Relaxed point defects in Gd2Si2O7 (P21/c)

Each is one defect in a periodic cell, named by the atoms that it adds and removes. Nearby atoms may have rearranged, and its site needn't be the most stable one. Unless it was free, the lattice is the bulk crystal's, which may come from another functional.

One interstitial Ne atom (Gd16NeO56Si16), relaxed in r2SCAN with the lattice free:
89
Lattice="6.6189 6.7335 -0.0059 6.5596 -6.6769 -0.0302 17.0666 0.0519 -12.0129" pbc="T T T"
O 27.464 1.518 -11.691
O 20.896 1.513 -11.626
O 24.952 -3.329 -11.455
O 22.452 -0.662 -11.539
O 22.498 6.035 -11.474
O 24.99 3.392 -11.422
Si 19.454 -2.164 -11.032
Si 25.944 -2.094 -11.024
Si 21.861 -6.09 -10.711
Si 21.906 0.582 -10.693
Gd 22.953 -2.568 -10.379
Gd 22.89 4.022 -10.362
O 18.731 -1.026 -10.184
O 25.03 -1.033 -10.219
Gd 18.837 1.271 -10.153
Gd 25.403 1.267 -10.188
O 20.649 -2.778 -10.141
O 16.431 1.612 -10.07
O 23.051 1.572 -10.062
O 20.587 3.999 -10.106
O 14.338 0.185 -9.437
O 20.977 0.184 -9.433
Ne 16.866 -0.636 -9.068
O 17.859 -3.195 -8.574
O 17.897 3.526 -8.53
O 22.352 -1.748 -8.014
O 18.19 -6.005 -7.936
O 15.602 -2.113 -7.935
Gd 19.98 -2.041 -7.933
O 18.211 0.804 -7.893
Gd 13.392 -2.121 -7.834
O 13.781 2.307 -7.753
O 20.421 2.309 -7.771
Gd 22.44 0.788 -7.648
Gd 15.785 0.962 -7.581
Si 16.887 -2.859 -7.311
Si 16.944 3.989 -7.309
Si 12.828 1.231 -6.996
Si 19.445 1.28 -7.001
O 13.842 0.003 -6.588
O 20.405 0.007 -6.603
O 17.85 -1.81 -6.45
O 16.419 -4.112 -6.433
O 11.322 -1.822 -6.36
O 16.355 2.771 -6.444
O 12.339 1.936 -5.582
O 18.925 1.996 -5.598
O 13.863 -2.56 -5.491
O 13.873 4.147 -5.525
O 9.797 0.091 -5.38
O 16.393 0.169 -5.438
Si 17.377 -1.091 -5.032
Si 10.801 -1.132 -4.945
Si 13.294 -3.798 -4.651
Si 13.321 2.911 -4.666
Gd 7.798 -0.711 -4.353
Gd 14.398 -0.666 -4.364
O 9.855 -2.196 -4.18
O 16.434 -2.147 -4.248
O 12.027 -0.566 -4.074
Gd 10.246 2.174 -4.127
Gd 16.838 2.227 -4.125
O 12.049 6.132 -4.121
O 7.881 1.912 -3.958
O 14.479 1.961 -3.996
O 12.331 -3.362 -3.423
O 12.361 3.348 -3.435
O 9.402 -0.03 -2.553
O 15.966 -0.001 -2.591
O 7.275 -1.434 -2.021
O 13.863 -1.421 -2.023
O 9.66 -3.937 -1.908
Gd 4.918 -1.184 -1.878
O 9.705 2.771 -1.918
Gd 11.514 -1.129 -1.836
O 5.267 1.138 -1.819
O 11.897 1.179 -1.819
Gd 7.312 -4.074 -1.654
Gd 7.354 2.661 -1.641
Si 8.422 -0.475 -1.345
Si 8.466 6.206 -1.329
Si 4.336 2.185 -1.016
Si 10.938 2.229 -1.043
O 5.308 -3.266 -0.605
O 5.329 3.422 -0.578
O 7.842 -5.976 -0.486
O 7.838 0.757 -0.495
O 2.86 -1.508 -0.446
O 9.41 -1.416 -0.398
